Relaxed crystal structures

Sc2CI2 (R-3m), relaxed in r2SCAN+rVV10:
{"group": "R-3m", "cell": {"a": 3.607, "c": 30.849}, "sites": [["Sc", "6c", 0, 0, 0.3726], ["C", "3a", 0, 0, 0], ["I", "6c", 0, 0, 0.1077]]}
